Relaxed surfaces of Cu2ZnSnS4 (I-42m)

Miller indices refer to the conventional cell with roughly a = 5.4 Å, c = 10.8 Å. A slab's termination, or an adsorbate's site, needn't be the most stable one. Unless it was free, the lattice is the bulk crystal's, which may come from another functional.

A (112) slab (8 Cu, 16 S, 4 Sn and 4 Zn atoms), relaxed in r2SCAN+rVV10 with the first 16 atoms held:
32
Lattice="6.6093 0 0 0 7.6106 0 0 0 24.4424" pbc="T T F"
S 1.051 1.842 10.251
S 4.534 3.805 10.303
S 1.051 5.768 10.251
S 4.465 0 10.402
Zn 2.228 0 11.08
Cu 5.532 1.903 11.08
Sn 2.228 3.805 11.08
Cu 5.532 5.708 11.08
S 2.343 0 13.415
S 5.469 1.963 13.363
S 5.469 5.648 13.363
S 2.274 3.805 13.513
Sn 0.037 0 14.191
Cu 3.341 1.903 14.191
Zn 0.037 3.805 14.191
Cu 3.341 5.708 14.191
S 3.27 1.953 7.145
S 3.27 5.657 7.145
S 0.138 0 7.196
S 0.072 3.805 7.295
Sn 4.447 0 7.914
Cu 1.092 1.936 7.901
Zn 4.481 3.805 7.87
Cu 1.092 5.675 7.901
S 3.328 1.96 16.513
S 0.024 3.805 16.523
S 3.328 5.651 16.513
S 0.046 0 16.68
Zn 4.351 0 16.719
Cu 1.144 1.926 16.707
Cu 1.144 5.685 16.707
Sn 4.481 3.805 17.894

A (001) slab (6 Cu, 12 S, 3 Sn and 3 Zn atoms), relaxed in r2SCAN+rVV10:
24
Lattice="5.3815 0 0 0 5.3815 0 0 0 30.4918" pbc="T T F"
Cu 0 2.691 8.174
S 3.926 1.173 8.359
S 1.455 4.208 8.359
Zn 0 0 9.813
Sn 2.691 2.691 9.829
S 1.299 1.308 11.281
S 4.083 4.074 11.281
Cu 2.691 0 12.536
Cu 0 2.691 12.548
S 3.992 1.386 13.807
S 1.39 3.995 13.807
Sn 0 0 15.246
Zn 2.691 2.691 15.246
S 1.39 1.386 16.685
S 3.992 3.995 16.685
Cu 0 2.691 17.944
Cu 2.691 0 17.956
S 4.083 1.308 19.21
S 1.299 4.074 19.21
Zn 0 0 20.679
Sn 2.691 2.691 20.663
S 1.455 1.173 22.133
S 3.926 4.208 22.133
Cu 0 2.691 22.318

A (102) slab (12 Cu, 24 S, 6 Sn and 6 Zn atoms), relaxed in r2SCAN+rVV10:
48
Lattice="5.3815 0 0 0 15.2529 0 0 0 23.9978" pbc="T T F"
Sn 0.136 3.914 7.027
S 3.982 1.926 7.118
S 4.09 13.443 7.069
S 3.905 5.775 7.203
S 4.115 9.576 7.165
Cu 5.032 0.079 7.684
Zn 5.076 11.596 7.72
Cu 4.997 7.586 7.758
Cu 2.87 13.385 8.935
Zn 2.759 2.016 9.044
S 1.472 15.242 9.002
Cu 2.753 5.65 9.127
S 1.356 7.503 9.135
Sn 2.72 9.525 9.123
S 1.432 11.6 9.221
S 1.377 3.859 9.251
Sn 0.066 0.036 10.99
S 4.118 5.719 10.985
Cu 0.047 11.481 11.045
S 4.034 13.3 10.975
S 4.035 2.023 11.056
Cu 0.039 3.835 11.073
Zn 0.05 7.654 11.084
S 4.126 9.597 11.132
Cu 2.73 1.957 12.925
S 1.345 3.768 12.941
S 1.435 11.447 12.866
Zn 2.741 13.39 12.913
S 1.427 0.073 13.013
Sn 2.756 5.756 13.008
S 1.343 7.744 13.023
Cu 2.737 9.563 12.953
S 4.068 1.933 14.747
S 4.123 9.445 14.777
Cu 0.062 0.141 14.87
Sn 0.029 11.519 14.875
S 4.047 13.541 14.863
Zn 0.068 3.776 14.954
S 4.162 5.802 14.996
Cu 0.179 7.659 15.063
Cu 2.306 13.458 16.24
Cu 2.341 5.712 16.313
Zn 2.385 9.448 16.278
S 1.214 0.017 16.794
S 1.424 11.468 16.833
S 1.291 3.865 16.88
S 1.399 7.601 16.928
Sn 2.827 1.878 16.97

A (110) slab (6 Cu, 12 S, 3 Sn and 3 Zn atoms), relaxed in r2SCAN+rVV10 with the first 8 atoms held:
24
Lattice="6.6093 0 0 -2.2275 6.2226 0 0 0 23.8537" pbc="T T F"
Sn 0 0 10.945
S -0.046 2.434 10.945
Zn 2.191 3.111 10.945
S 2.075 5.446 10.945
Cu 3.305 0 12.848
S 3.367 2.283 12.788
Cu -1.114 3.111 12.848
S -1.051 5.394 12.908
Sn 2.349 3 6.836
S -0.113 2.448 7.086
S 2.039 5.504 7.086
Zn 6.21 0.281 7.549
Cu 3.311 0.029 9.003
Cu 5.471 3.095 9.003
S -1.079 5.414 8.955
S 3.338 2.303 9.109
S -0.076 2.29 14.716
S 2.2 5.523 14.716
Sn 2.236 3.08 14.816
Zn -2.129 6.153 14.914
Cu 3.005 0.171 16.184
Cu 5.233 3.336 16.184
S 3.368 2.283 16.772
S -1.084 5.418 16.762

A (111) slab (12 Cu, 24 S, 6 Sn and 6 Zn atoms), relaxed in r2SCAN+rVV10 with the first 19 atoms held:
48
Lattice="7.6106 0 0 -3.8053 11.4582 0 0 0 24.627" pbc="T T F"
Zn 0 6.361 10.308
Sn 3.805 6.361 10.308
S 3.805 2.009 10.729
S 0 1.969 10.843
Cu 1.903 3.18 11.206
Cu 5.708 3.18 11.206
S -1.963 10.101 11.625
S 1.963 10.101 11.625
Zn 0 0 12.103
Sn 3.805 0 12.103
S 0 7.107 12.524
S 3.805 7.066 12.638
Cu -1.903 8.278 13
Cu 1.903 8.278 13
S 1.963 3.74 13.42
S 5.648 3.74 13.42
Sn 0 5.097 13.898
Zn 3.805 5.097 13.898
S 0 0.746 14.319
S 0 3.166 7.132
S 3.805 3.175 7.198
Cu 1.908 3.879 7.949
Cu 5.702 3.879 7.949
S -1.843 11.301 8.053
S 1.843 11.301 8.053
Zn 3.805 1.233 8.405
Sn 0 1.152 8.49
S 3.805 8.32 8.938
S 0 8.247 9.066
Cu -1.86 9.422 9.386
Cu 1.86 9.422 9.386
S 1.836 4.987 9.862
S 5.775 4.987 9.862
S 3.805 0.719 14.446
Cu 1.876 1.922 14.862
Cu 5.734 1.922 14.862
S -1.955 8.907 15.235
S 1.955 8.907 15.235
Zn 0 9.99 15.164
Cu -1.914 6.838 16.001
Cu 1.914 6.838 16.001
S 3.805 5.707 16.13
Sn 3.805 10.494 16.223
S 0 5.706 16.289
Zn 0 3.421 16.95
S 1.947 2.345 17.086
S 5.664 2.345 17.086
Sn 3.805 3.848 17.951

A (323) slab (16 Cu, 32 S, 8 Sn and 8 Zn atoms), relaxed in r2SCAN+rVV10 with the first 25 atoms held:
64
Lattice="10.0799 0 0 -4.3577 11.2597 0 0 0 25.0504" pbc="T T F"
S 5.798 10.53 10.478
Cu 5.016 8.393 10.671
S 6.39 0.576 10.799
Zn 1.413 9.592 11.016
S 2.903 1.692 11.277
Cu -2.191 10.791 11.361
S -0.726 3.05 11.51
Sn 8.643 0.73 11.705
S 5.822 4.067 11.857
Cu 5.04 1.929 12.05
S 2.056 5.372 12.178
Zn 1.437 3.128 12.395
Cu 7.913 4.327 12.74
S -1.43 6.488 12.656
S 5.02 7.846 12.889
Sn 4.31 5.526 13.084
S 1.489 8.863 13.236
Cu 0.706 6.725 13.429
S -2.278 10.168 13.557
Zn -2.897 7.924 13.774
S 8.674 0.024 14.035
Cu 3.579 9.123 14.118
S 5.044 1.382 14.268
Sn -0.024 10.322 14.463
S 1.513 2.399 14.614
S -3.02 10.067 6.813
S 3.514 11.131 7.448
Sn 3.853 8.718 7.632
S 4.294 0.835 7.764
S 0.626 2.351 8.016
Cu 6.532 8.413 8.02
Zn -0.017 0.159 8.115
Cu -1.369 10.282 8.211
S 7.209 3.251 8.465
Cu 6.39 1.18 8.572
S 3.589 4.685 8.701
Sn 2.858 2.393 8.896
S 0.087 5.686 9.03
Cu -0.832 3.62 9.253
Zn 5.729 4.559 9.517
S 6.402 6.9 9.554
Cu 2.151 5.964 9.935
S 2.859 8.137 9.91
S -0.752 9.448 10.176
Sn -1.352 7.071 10.301
Cu 0.727 0.261 14.855
S 7.958 3.631 14.944
Zn 7.156 1.47 15.259
S 4.29 4.84 15.458
Cu 3.568 2.519 15.594
Cu 6.516 5.158 15.61
S 0.728 6.033 15.64
Zn 2.871 6.602 16.01
S 7.123 7.262 15.997
Cu -0.787 7.503 16.218
Sn 0.06 3.596 16.347
S 3.594 8.695 16.411
S -0.058 9.536 16.783
Cu 2.099 10.227 16.95
S -3.624 11.118 17.103
Zn 2.936 0.122 17.275
S 6.419 1.081 17.488
S 4.387 1.826 17.638
Sn 5.864 8.718 17.752

A (211) slab (10 Cu, 20 S, 5 Sn and 5 Zn atoms), relaxed in r2SCAN+rVV10 with the first 15 atoms held:
40
Lattice="6.6093 0 0 0.0366 10.0798 0 0 0 25.8072" pbc="T T F"
S 2.181 2.072 10.92
Cu 3.341 7.925 11.251
S 1.213 8.669 11.62
Sn 2.228 4.326 11.838
S 6.53 5.045 12.131
Cu 1.114 0.726 12.426
S 5.595 1.516 12.682
Zn 0.037 7.207 13.013
S 4.409 7.834 13.269
Cu 5.532 3.607 13.6
S 3.404 4.352 13.969
Sn 4.418 0.008 14.187
S 2.112 0.727 14.481
Cu 3.341 6.488 14.775
S 1.213 7.278 15.032
S 2.11 3.642 7.257
Sn 4.05 2.107 7.357
S 0.958 0.035 7.743
S 6.525 6.419 8.447
Cu 3.017 9.947 8.407
Zn 1.916 5.37 8.639
Cu 1.212 2.112 8.745
S 5.606 2.908 9.199
Sn 0.133 8.612 9.419
S 4.445 9.385 9.909
Cu 5.577 5.044 10.01
S 3.406 5.83 10.312
Zn 4.472 1.56 10.676
Zn 2.272 2.865 15.504
S 6.588 3.486 15.612
Cu 1.238 9.344 16.012
S 5.549 0.115 16.377
Sn 0.302 5.707 16.629
Cu 5.001 2.349 16.675
S 4.545 6.406 16.804
Zn 4.172 8.597 17.187
S 3.12 3.038 17.583
Cu 2.797 5.224 17.73
S 2.112 8.827 18.077
S 1.551 6.84 18.609

A (215) slab (14 Cu, 28 S, 7 Sn and 7 Zn atoms), relaxed in r2SCAN+rVV10 with the first 21 atoms held:
56
Lattice="10.0799 0 0 -2.8971 9.6546 0 0 0 25.4144" pbc="T T F"
Cu 0.73 8.456 10.636
S 5.06 4.461 10.94
Zn 2.897 5.344 11.038
S 7.2 1.464 11.186
Cu 5.064 2.232 11.44
S 6.587 7.872 11.668
Sn 4.334 8.775 11.842
S 8.591 4.786 11.964
Cu 6.5 5.663 12.244
S 0.75 1.668 12.549
Zn 8.667 2.551 12.646
S -0.006 8.325 12.794
Cu -2.143 9.093 13.048
S 2.278 5.079 13.276
Sn 0.024 5.981 13.45
S 4.282 1.993 13.573
Cu 2.191 2.87 13.852
S 3.623 8.53 14.157
Zn 1.461 9.412 14.254
S 5.764 5.532 14.402
Cu 3.627 6.3 14.656
S 4.471 3.502 7.066
S 6.591 0.36 7.504
S 5.845 7.073 7.903
Zn 4.849 1.512 8.165
Cu 2.754 4.01 8.189
S 8.057 3.784 8.465
Sn 5.893 4.782 8.617
Cu 4.045 8.15 8.586
S -0.051 0.737 8.694
Cu 7.857 1.559 8.906
S -0.642 7.336 9.254
Zn 7.334 8.143 9.369
S 1.296 4.291 9.695
Cu -0.904 5.223 9.752
S 3.69 1.006 10.094
Sn 1.386 1.873 10.195
S 2.813 7.582 10.359
S 8.044 2.163 14.884
Sn 5.835 3.179 15.042
S 7.204 8.877 15.199
Cu -0.5 3.493 15.698
Cu 5.072 9.582 15.687
S -0.678 5.696 15.779
Zn 7.281 6.653 15.845
S 1.471 2.607 16.049
S 0.713 9.242 16.448
Cu 0.906 7.068 16.483
Zn 3.138 3.829 16.864
S 2.822 6.1 16.906
Sn 1.237 0.274 17.212
Cu 5.243 0.817 17.265
S 5.182 3.053 17.374
Sn 4.722 7.526 17.463
S 7.233 0.157 17.881
S 6.686 6.453 18.077

A (111) slab (12 Cu, 24 S, 6 Sn and 6 Zn atoms), relaxed in r2SCAN+rVV10 with the first 20 atoms held:
48
Lattice="7.6106 0 0 -3.8053 11.4582 0 0 0 24.6285" pbc="T T F"
Cu 1.903 1.917 10.31
Cu 5.708 1.917 10.31
S -1.842 8.837 10.729
S 1.842 8.837 10.729
Zn 0 10.194 11.207
Sn 3.805 10.194 11.207
S 3.805 5.843 11.628
S 0 5.803 11.742
Cu -1.903 7.014 12.105
Cu 1.903 7.014 12.105
S 1.842 2.476 12.524
S 5.768 2.476 12.524
Zn 0 3.833 13.002
Sn 3.805 3.833 13.002
S 0 10.94 13.423
S 3.805 10.9 13.537
Cu 1.903 0.653 13.899
Cu 5.708 0.653 13.899
S -1.963 7.573 14.319
S 1.963 7.573 14.319
S -1.886 9.997 7.112
S 1.886 9.997 7.112
Sn 3.805 0.093 7.515
Zn 3.805 10.857 7.892
S 0 7.063 7.999
S 3.805 7.072 8.056
Cu -1.915 8.149 8.487
Cu 1.915 8.149 8.487
S 1.96 3.744 8.924
S 5.65 3.744 8.924
Zn 3.805 5.148 9.294
Sn 0 5.08 9.364
S 0 0.735 9.804
S 3.805 0.689 9.96
Sn 0 8.935 14.856
Zn 3.805 8.949 14.952
Cu 1.872 5.562 15.183
Cu 5.738 5.562 15.183
S 0 4.421 15.275
S 3.805 4.477 15.416
S 1.838 1.218 16.141
S 5.772 1.218 16.141
Zn 3.805 2.257 16.071
Cu -1.947 10.592 16.916
Cu 1.947 10.592 16.916
S 3.805 9.48 17.146
Sn 0 2.707 17.185
S 0 9.568 17.169

A (323) slab (16 Cu, 32 S, 8 Sn and 8 Zn atoms), relaxed in r2SCAN+rVV10 with the first 24 atoms held:
64
Lattice="10.0799 0 0 -4.3577 11.2597 0 0 0 25.1616" pbc="T T F"
S 2.056 5.372 10.565
Zn 1.437 3.128 10.782
S -1.43 6.488 11.043
Cu 7.913 4.327 11.127
S 5.02 7.846 11.277
Sn 4.31 5.526 11.472
S 1.489 8.863 11.623
Cu 0.706 6.725 11.817
S -2.278 10.168 11.944
Zn -2.897 7.924 12.161
S 8.674 0.024 12.422
Cu 3.579 9.123 12.506
S 5.044 1.382 12.656
Sn -0.024 10.322 12.851
S 1.513 2.399 13.002
Cu 0.73 0.261 13.195
S 7.826 3.704 13.323
Zn 7.207 1.46 13.54
S 4.34 4.82 13.801
Cu 3.603 2.659 13.885
S 0.711 6.178 14.035
Sn 0 3.858 14.23
S 7.259 7.195 14.381
Cu 6.476 5.057 14.574
S 3.638 4.67 7.002
S 0.08 5.939 7.304
Sn 2.078 2.814 7.452
S 6.432 7.075 7.731
Cu -0.187 4.08 8.307
Zn 5.396 5.157 8.28
Cu 2.199 5.982 8.263
S 2.908 8.115 8.268
S -0.748 9.54 8.506
Sn -1.43 7.252 8.686
S 5.813 10.516 8.775
Cu 4.982 8.409 8.991
S 6.379 0.539 9.117
Zn 1.453 9.516 9.272
S 2.88 1.742 9.624
Cu -2.224 10.831 9.688
Sn 8.592 0.532 10.011
S -0.765 2.924 10.018
S 5.814 4.039 10.245
Cu 5.03 1.869 10.37
S 3.506 8.468 14.673
Zn 2.861 6.22 15.066
S -0.027 9.584 15.225
Cu -0.774 7.319 15.357
Cu 2.159 10.039 15.401
S -3.702 10.884 15.482
S 7.248 0.825 15.788
Sn 5.727 8.466 15.769
Zn -1.497 11.246 15.798
Cu 9.393 1.281 16.122
S 3.582 2.071 16.13
S 0.154 3.295 16.641
Cu 2.402 3.842 16.797
S 6.425 4.318 16.764
Zn -1.51 4.822 17.082
S 3.091 5.859 17.285
Cu 5.281 6.209 17.344
Sn 5.752 1.975 17.539
S -1.235 7.004 17.584
S 6.854 7.66 17.965

A (113) slab (16 Cu, 32 S, 8 Sn and 8 Zn atoms), relaxed in r2SCAN+rVV10 with the first 24 atoms held:
64
Lattice="7.6106 0 0 3.8053 15.7204 0 0 0 24.4815" pbc="T T F"
S 3.805 9.845 10.497
S 7.611 9.758 10.58
Sn 3.805 7.43 10.801
Zn 7.611 7.43 10.801
S 5.768 12.92 11.064
S 9.453 12.92 11.064
Cu 5.708 10.67 11.455
Cu 9.513 10.67 11.455
S 7.611 0.603 11.805
S 3.805 0.516 11.888
Sn 3.805 13.909 12.109
Zn 7.611 13.909 12.109
S 1.963 3.678 12.372
S 5.648 3.678 12.372
Cu 1.903 1.428 12.763
Cu 5.708 1.428 12.763
S 7.611 7.082 13.113
S 3.805 6.994 13.196
Zn 3.805 4.667 13.417
Sn 7.611 4.667 13.417
S 5.648 10.156 13.68
S 9.574 10.156 13.68
Cu 5.708 7.906 14.071
Cu 9.513 7.906 14.071
S 5.673 9.392 6.999
S 9.548 9.392 6.999
S 7.611 12.705 7.875
S 3.805 12.584 7.956
Zn 3.805 10.344 8.114
Sn 7.611 10.342 8.15
Cu 1.882 7.677 8.237
Cu 5.729 7.677 8.237
S 5.652 15.698 8.436
S 9.57 15.698 8.436
Cu 5.666 13.433 8.792
Cu 9.555 13.433 8.792
S 3.805 3.31 9.13
S 7.611 3.256 9.102
Sn 3.805 0.925 9.437
Zn 7.611 1.015 9.407
S 1.841 6.294 9.845
S 5.769 6.294 9.845
Cu 1.865 3.91 10.077
Cu 5.746 3.91 10.077
S 7.611 13.537 14.437
S 3.805 13.359 14.503
Sn 7.611 11.114 14.808
Cu 5.662 14.502 14.833
Cu 9.56 14.502 14.833
Zn 3.805 10.948 14.909
S 1.964 0.962 15.047
S 5.647 0.962 15.047
Zn 7.611 1.923 15.46
S 3.805 4.2 15.7
S 7.611 4.204 15.86
Cu 1.937 5.301 16.105
Cu 5.673 5.301 16.105
S 1.94 7.469 16.333
S 5.671 7.469 16.333
Sn 3.805 1.813 16.645
Zn 7.611 8.53 16.741
S 7.611 10.729 17.128
S 3.805 10.856 17.118
Sn 3.805 8.545 17.867

A (213) slab (12 Cu, 24 S, 6 Sn and 6 Zn atoms), relaxed in r2SCAN+rVV10 with the first 18 atoms held:
48
Lattice="6.6093 0 0 2.1909 11.8323 0 0 0 26.5704" pbc="T T F"
S 1.051 4.147 11.142
Sn 2.228 2.035 11.426
S 4.465 5.885 11.772
Cu 5.532 3.871 11.926
S 7.66 7.702 12.111
Zn 2.228 5.707 12.426
S 4.534 9.582 12.678
Cu 5.532 7.542 12.927
S 7.66 11.49 13.144
Sn 2.228 9.378 13.427
S 2.274 1.395 13.774
Cu 5.532 11.214 13.927
S 5.469 3.212 14.112
Zn 6.646 1.217 14.427
S 2.343 5.093 14.679
Cu 3.341 3.053 14.928
S 5.469 7 15.145
Sn 6.646 4.888 15.428
S 6.757 2.783 7.813
S 3.562 0.464 7.904
S 3.34 4.585 8.147
Cu 1.561 1.272 8.338
Zn 4.562 2.603 8.473
S 6.779 6.573 8.573
Cu 1.101 4.502 8.84
S 3.351 8.483 9.057
Sn 4.508 6.348 9.323
S 6.427 10.854 9.326
Cu 8.025 7.783 9.911
S 0.957 0.274 10.259
Zn 4.447 10.094 10.324
S 4.557 2.226 10.818
Cu 5.377 0.115 10.938
S 2.269 8.675 15.763
Cu 3.383 6.654 16.07
S 5.577 10.631 16.129
Zn 6.647 8.598 16.45
Cu 3.429 10.395 16.64
S 6.681 0.52 16.67
S 3.295 2.437 17.16
Cu 1.088 2.37 17.327
Zn 4.289 4.326 17.815
S 6.599 4.267 17.818
Sn 4.475 0.244 17.968
S 3.165 6.202 18.33
Cu 7.538 6.227 18.322
Sn 4.107 8.584 18.583
S 6.554 8.156 18.716

A (001) slab (8 Cu, 16 S, 4 Sn and 4 Zn atoms), relaxed in r2SCAN+rVV10 with the first 10 atoms held:
32
Lattice="5.3815 0 0 0 5.3815 0 0 0 35.8957" pbc="T T F"
Sn 0 0 15.246
Zn 2.691 2.691 15.246
S 1.388 1.388 16.685
S 3.993 3.993 16.685
Cu 2.691 0 17.948
Cu 0 2.691 17.948
S 4.079 1.303 19.211
S 1.303 4.079 19.211
Zn 0 0 20.65
Sn 2.691 2.691 20.65
Cu 0 2.691 8.174
S 3.926 1.173 8.359
S 1.455 4.208 8.359
Zn 0 0 9.813
Sn 2.691 2.691 9.829
S 1.299 1.308 11.281
S 4.083 4.074 11.281
Cu 2.691 0 12.536
Cu 0 2.691 12.548
S 3.992 1.386 13.807
S 1.39 3.995 13.807
S 1.301 1.304 22.089
S 4.08 4.077 22.089
Cu 2.691 0 23.348
Cu 0 2.691 23.36
S 3.99 1.383 24.614
S 1.392 3.999 24.614
Sn 0 0 26.067
Zn 2.691 2.691 26.083
S 1.236 1.518 27.537
S 4.146 3.864 27.537
Cu 2.691 0 27.722
